Relaxed structures: Pm-3m TiIr3(110) on Pnma Ca2GeO4(010)

3 cells of TiIr3(110) on 1 of Ca2GeO4(010), with [1-10] along [001]; the film is strained by −1.5% and −3.6% in the plane and +1.2% along its normal. The learned potential PET-MAD placed the film on the substrate, for up to three pairs of terminations. DFT then relaxed up to 6 Å on each side of the interface, with the rest of the substrate held and the rest of the film rigid, and the same atoms of each slab alone.

The interface (24 Ca, 12 Ge, 45 Ir, 48 O and 15 Ti atoms), relaxed in r2SCAN+rVV10:
144
Lattice="5.2371 0 0 0 11.3542 0 0 0 48" pbc="T T F"
Ca 4.988 0.56 7.333
O 3.812 9.83 7.287
O 4.711 2.891 7.745
O 4.401 6.026 8.493
O 1.135 10.409 8.587
Ge 5.043 4.382 8.704
Ca 5.108 8.162 8.709
Ge 2.886 10.291 8.695
O 1.52 4.49 8.866
O 3.558 0.561 8.967
Ca 2.704 2.634 9.103
O 3.619 9.378 10.036
O 4.139 3.944 10.22
Ca 2.712 5.812 10.191
Ca 5.197 11.231 10.492
O 1.396 1.783 10.746
O 1.077 7.643 10.661
O 1.18 5.205 12.031
O 3.982 1.031 12.094
Ge 2.241 1.061 12.117
Ca 5.233 3.231 12.094
Ge 0.38 6.785 12.055
O 3.871 6.766 12.066
Ca 2.645 8.812 12.128
O 1.508 10.787 12.127
O 1.487 1.864 13.487
O 1.132 7.541 13.487
Ca 0 0 13.779
Ca 2.619 5.677 13.779
O 4.105 3.813 14.072
O 3.75 9.49 14.072
O 3.729 0.528 15.472
Ca 2.577 2.505 15.472
O 1.386 4.622 15.472
Ge 4.877 4.583 15.472
O 4.126 6.205 15.472
Ca 0.042 8.182 15.472
O 1.232 10.299 15.472
Ge 2.979 10.26 15.472
O 4.105 3.813 16.872
O 3.75 9.49 16.872
Ca 0 0 17.164
Ca 2.619 5.677 17.164
O 1.487 1.864 17.456
O 1.132 7.541 17.456
Ge 2.258 1.094 18.856
O 4.005 1.055 18.856
Ca 5.195 3.172 18.856
O 1.111 5.149 18.856
O 3.851 6.732 18.856
Ge 0.36 6.771 18.856
Ca 2.66 8.849 18.856
O 1.508 10.826 18.856
O 1.487 1.864 20.256
O 1.132 7.541 20.256
Ca 0 0 20.549
Ca 2.619 5.677 20.549
O 4.105 3.813 20.841
O 3.75 9.49 20.841
O 4.2 6.249 22.135
O 1.385 4.594 22.194
Ge 4.882 4.601 22.202
Ca 0.044 8.251 22.163
O 3.805 0.501 22.296
Ca 2.584 2.446 22.284
O 1.252 10.323 22.269
Ge 2.997 10.275 22.266
O 4.02 3.911 23.591
Ca 2.614 5.882 23.695
O 3.701 9.472 23.69
O 1.16 7.706 24.114
O 1.469 1.624 24.242
Ca 0.024 11.2 24.168
O 1.055 5.132 25.206
Ca 5.235 3.086 25.346
Ge 0.376 6.747 25.372
O 3.879 6.763 25.415
O 4.03 1.163 25.47
Ge 2.346 1.25 25.758
Ca 2.754 8.86 25.76
O 1.625 11.055 26.332
O 1.87 2.725 26.67
Ca 2.783 5.163 26.734
O 1.335 7.317 26.74
Ti 1.401 10.873 28.415
Ti 1.401 3.053 28.578
Ir 4.081 3.228 28.606
Ir 4.031 10.752 28.606
Ti 1.326 7.12 28.671
Ir 3.986 7.058 28.717
Ir 0.102 1.284 29.818
Ir 2.746 1.3 29.82
Ir 0.069 5.093 29.834
Ir 2.674 5.106 29.791
Ir 2.689 8.966 29.835
Ir 0.08 8.976 29.881
Ir 1.404 3.216 31.243
Ti 4.02 3.23 31.334
Ir 1.393 7.017 31.272
Ti 4.01 7.002 31.302
Ir 1.402 10.814 31.272
Ti 4.011 10.813 31.365
Ir 0.089 5.118 32.633
Ir 2.702 5.117 32.644
Ir 0.088 8.91 32.648
Ir 2.704 8.912 32.648
Ir 0.093 1.34 32.65
Ir 2.705 1.346 32.651
Ti 1.4 3.23 34.017
Ir 4.017 3.232 34.017
Ti 1.4 7.015 34.017
Ir 4.017 7.016 34.017
Ti 1.4 10.8 34.017
Ir 4.017 10.801 34.017
Ir 0.091 1.339 35.392
Ir 2.71 1.337 35.392
Ir 0.091 5.123 35.392
Ir 2.71 5.122 35.392
Ir 0.091 8.908 35.392
Ir 2.71 8.906 35.392
Ir 1.4 3.231 36.75
Ti 4.018 3.232 36.76
Ir 1.4 7.016 36.75
Ti 4.018 7.016 36.76
Ir 1.4 10.8 36.75
Ti 4.018 10.801 36.76
Ir 0.094 1.336 38.127
Ir 2.709 1.339 38.128
Ir 0.094 5.121 38.127
Ir 2.709 5.123 38.128
Ir 0.094 8.905 38.127
Ir 2.709 8.908 38.128
Ti 1.402 3.233 39.484
Ir 4.02 3.23 39.516
Ti 1.402 7.018 39.484
Ir 4.02 7.015 39.516
Ti 1.402 10.803 39.484
Ir 4.02 10.8 39.516
Ir 0.123 1.339 40.774
Ir 2.686 1.335 40.776
Ir 0.123 5.123 40.774
Ir 2.686 5.12 40.776
Ir 0.123 8.908 40.774
Ir 2.686 8.905 40.776

The strained slab of Pm-3m TiIr3(110) alone (45 Ir and 15 Ti atoms), relaxed in r2SCAN+rVV10:
60
Lattice="5.2371 0 0 0 11.3542 0 0 0 25.6" pbc="T T F"
Ir 3.997 3.229 6.734
Ir 3.997 7.014 6.734
Ir 3.997 10.799 6.734
Ti 1.379 3.229 6.777
Ti 1.379 7.014 6.777
Ti 1.379 10.799 6.777
Ir 0.066 1.337 7.934
Ir 2.691 1.337 7.932
Ir 0.066 5.122 7.934
Ir 2.691 5.122 7.932
Ir 0.066 8.906 7.934
Ir 2.691 8.906 7.932
Ir 1.379 3.229 9.343
Ir 1.379 7.014 9.343
Ir 1.379 10.799 9.343
Ti 3.997 3.229 9.409
Ti 3.997 7.014 9.409
Ti 3.997 10.799 9.409
Ir 0.072 1.337 10.757
Ir 2.685 1.337 10.757
Ir 0.072 5.122 10.757
Ir 2.685 5.122 10.757
Ir 0.072 8.906 10.757
Ir 2.685 8.906 10.757
Ti 1.379 3.229 12.122
Ir 3.997 3.23 12.122
Ti 1.379 7.013 12.122
Ir 3.997 7.015 12.122
Ti 1.379 10.798 12.122
Ir 3.997 10.8 12.122
Ir 0.07 1.337 13.497
Ir 2.69 1.335 13.497
Ir 0.07 5.122 13.497
Ir 2.69 5.12 13.497
Ir 0.07 8.907 13.497
Ir 2.69 8.905 13.497
Ir 1.38 3.229 14.855
Ti 3.998 3.23 14.865
Ir 1.38 7.014 14.855
Ti 3.998 7.015 14.865
Ir 1.38 10.799 14.855
Ti 3.998 10.8 14.865
Ir 0.073 1.334 16.232
Ir 2.689 1.337 16.233
Ir 0.073 5.119 16.232
Ir 2.689 5.122 16.233
Ir 0.073 8.904 16.232
Ir 2.689 8.906 16.233
Ti 1.381 3.232 17.589
Ir 4 3.229 17.621
Ti 1.381 7.017 17.589
Ir 4 7.014 17.621
Ti 1.381 10.801 17.589
Ir 4 10.798 17.621
Ir 0.102 1.337 18.879
Ir 2.666 1.334 18.88
Ir 0.102 5.122 18.879
Ir 2.666 5.119 18.88
Ir 0.102 8.906 18.879
Ir 2.666 8.903 18.88

The interface (24 Ca, 12 Ge, 45 Ir, 48 O and 15 Ti atoms), relaxed in r2SCAN+rVV10:
144
Lattice="5.2371 0 0 0 11.3542 0 0 0 48" pbc="T T F"
Ca 4.988 0.56 7.316
O 3.812 9.83 7.27
O 4.711 2.891 7.727
O 4.401 6.026 8.476
O 1.135 10.409 8.57
Ge 5.043 4.382 8.687
Ca 5.108 8.162 8.692
Ge 2.886 10.291 8.678
O 1.52 4.49 8.849
O 3.558 0.561 8.95
Ca 2.704 2.634 9.086
O 3.619 9.378 10.018
O 4.139 3.944 10.203
Ca 2.712 5.812 10.174
Ca 5.197 11.231 10.475
O 1.077 7.643 10.643
O 1.396 1.783 10.729
O 1.18 5.205 12.014
Ge 0.38 6.785 12.037
O 3.871 6.766 12.049
O 3.982 1.031 12.077
Ge 2.241 1.061 12.1
Ca 5.233 3.231 12.077
Ca 2.645 8.812 12.111
O 1.508 10.787 12.11
O 1.487 1.864 13.47
O 1.132 7.541 13.47
Ca 0 0 13.762
Ca 2.619 5.677 13.762
O 4.105 3.813 14.055
O 3.75 9.49 14.055
O 3.729 0.528 15.454
Ca 2.577 2.505 15.454
O 1.386 4.622 15.454
Ge 4.877 4.583 15.454
O 4.126 6.205 15.454
Ca 0.042 8.182 15.454
O 1.232 10.299 15.454
Ge 2.979 10.26 15.454
O 4.105 3.813 16.855
O 3.75 9.49 16.855
Ca 0 0 17.147
Ca 2.619 5.677 17.147
O 1.487 1.864 17.439
O 1.132 7.541 17.439
Ge 2.258 1.094 18.839
O 4.005 1.055 18.839
Ca 5.195 3.172 18.839
O 1.111 5.149 18.839
O 3.851 6.732 18.839
Ge 0.36 6.771 18.839
Ca 2.66 8.849 18.839
O 1.508 10.826 18.839
O 1.487 1.864 20.239
O 1.132 7.541 20.239
Ca 0 0 20.531
Ca 2.619 5.677 20.531
O 4.105 3.813 20.824
O 3.75 9.49 20.824
O 4.166 6.239 22.144
Ca 0.034 8.235 22.128
Ca 2.602 2.448 22.238
O 1.381 4.601 22.204
Ge 4.875 4.602 22.196
O 1.261 10.31 22.238
O 3.817 0.497 22.278
Ge 3.005 10.273 22.251
O 4.042 3.894 23.591
Ca 2.603 5.862 23.745
O 3.711 9.468 23.67
O 1.114 7.648 24.042
Ca 0.084 11.177 24.127
O 1.528 1.621 24.164
Ca 0.066 3.078 25.325
O 1.025 5.193 25.31
Ge 0.329 6.809 25.381
O 4.125 1.122 25.479
O 3.825 6.753 25.529
Ge 2.421 1.222 25.665
Ca 2.757 8.932 25.749
O 1.696 11.029 26.183
O 2.02 2.743 26.522
O 1.151 7.686 26.663
Ca 2.704 5.037 26.815
Ir 1.468 10.812 28.456
Ir 1.48 3.062 28.558
Ir 4.176 3.173 28.618
Ir 1.409 7.009 28.578
Ir 4.117 6.966 28.621
Ir 4.152 10.75 28.592
Ir 2.796 8.884 29.814
Ti 0.202 1.263 29.941
Ir 2.834 1.276 29.857
Ti 0.169 5.052 29.893
Ir 2.768 5.071 29.87
Ti 0.184 8.906 29.933
Ir 1.473 3.178 31.235
Ir 1.47 6.963 31.245
Ir 4.087 6.974 31.24
Ir 1.484 10.747 31.22
Ir 4.09 3.172 31.274
Ir 4.101 10.743 31.259
Ir 0.183 1.28 32.631
Ti 2.792 1.289 32.644
Ir 0.173 5.074 32.618
Ti 2.788 5.077 32.643
Ir 0.184 8.858 32.626
Ti 2.793 8.85 32.635
Ir 1.488 3.18 34.001
Ir 4.107 3.178 34.001
Ir 1.488 6.965 34.001
Ir 4.107 6.963 34.001
Ir 1.488 10.75 34.001
Ir 4.107 10.748 34.001
Ti 0.178 1.287 35.376
Ir 2.796 1.288 35.376
Ti 0.178 5.072 35.376
Ir 2.796 5.073 35.376
Ti 0.178 8.856 35.376
Ir 2.796 8.858 35.376
Ir 1.486 3.179 36.74
Ir 4.112 3.179 36.741
Ir 1.486 6.963 36.74
Ir 4.112 6.964 36.741
Ir 1.486 10.748 36.74
Ir 4.112 10.748 36.741
Ir 0.18 1.288 38.139
Ti 2.796 1.288 38.112
Ir 0.18 5.072 38.139
Ti 2.796 5.073 38.112
Ir 0.18 8.857 38.139
Ti 2.796 8.858 38.112
Ir 1.498 3.178 39.524
Ir 4.099 3.178 39.518
Ir 1.498 6.963 39.524
Ir 4.099 6.962 39.518
Ir 1.498 10.747 39.524
Ir 4.099 10.747 39.518
Ti 0.176 1.287 40.708
Ti 0.176 5.071 40.708
Ti 0.176 8.856 40.708
Ir 2.797 1.286 40.777
Ir 2.797 5.071 40.777
Ir 2.797 8.856 40.777

The strained slab of Pm-3m TiIr3(110) alone (45 Ir and 15 Ti atoms), relaxed in r2SCAN+rVV10:
60
Lattice="5.2371 0 0 0 11.3542 0 0 0 25.6" pbc="T T F"
Ir 1.467 3.178 6.71
Ir 4.169 3.179 6.71
Ir 1.467 6.963 6.711
Ir 4.169 6.964 6.71
Ir 1.467 10.748 6.71
Ir 4.169 10.748 6.71
Ti 0.2 1.286 8.02
Ir 2.818 1.286 7.969
Ti 0.2 5.071 8.02
Ir 2.818 5.071 7.969
Ti 0.199 8.856 8.02
Ir 2.818 8.856 7.969
Ir 1.51 3.179 9.357
Ir 4.125 3.179 9.358
Ir 1.511 6.964 9.358
Ir 4.126 6.964 9.357
Ir 1.51 10.748 9.357
Ir 4.125 10.748 9.357
Ir 0.199 1.286 10.738
Ir 0.199 5.071 10.738
Ir 0.199 8.856 10.738
Ti 2.818 1.286 10.759
Ti 2.818 5.071 10.759
Ti 2.818 8.856 10.759
Ir 1.508 3.179 12.104
Ir 4.127 3.178 12.105
Ir 1.508 6.964 12.104
Ir 4.127 6.963 12.105
Ir 1.508 10.749 12.104
Ir 4.127 10.747 12.105
Ti 0.198 1.286 13.48
Ir 2.816 1.288 13.48
Ti 0.198 5.071 13.48
Ir 2.816 5.072 13.48
Ti 0.198 8.856 13.48
Ir 2.816 8.857 13.48
Ir 1.506 3.178 14.844
Ir 4.132 3.178 14.845
Ir 1.506 6.963 14.844
Ir 4.132 6.963 14.845
Ir 1.506 10.748 14.844
Ir 4.132 10.748 14.845
Ir 0.2 1.287 16.243
Ti 2.816 1.288 16.216
Ir 0.2 5.072 16.243
Ti 2.816 5.072 16.216
Ir 0.2 8.856 16.243
Ti 2.816 8.857 16.216
Ir 1.518 3.177 17.628
Ir 4.119 3.177 17.622
Ir 1.518 6.962 17.628
Ir 4.119 6.962 17.622
Ir 1.518 10.747 17.628
Ir 4.119 10.746 17.622
Ti 0.196 1.286 18.812
Ti 0.196 5.071 18.812
Ti 0.196 8.856 18.812
Ir 2.817 1.286 18.881
Ir 2.817 5.071 18.881
Ir 2.817 8.855 18.881
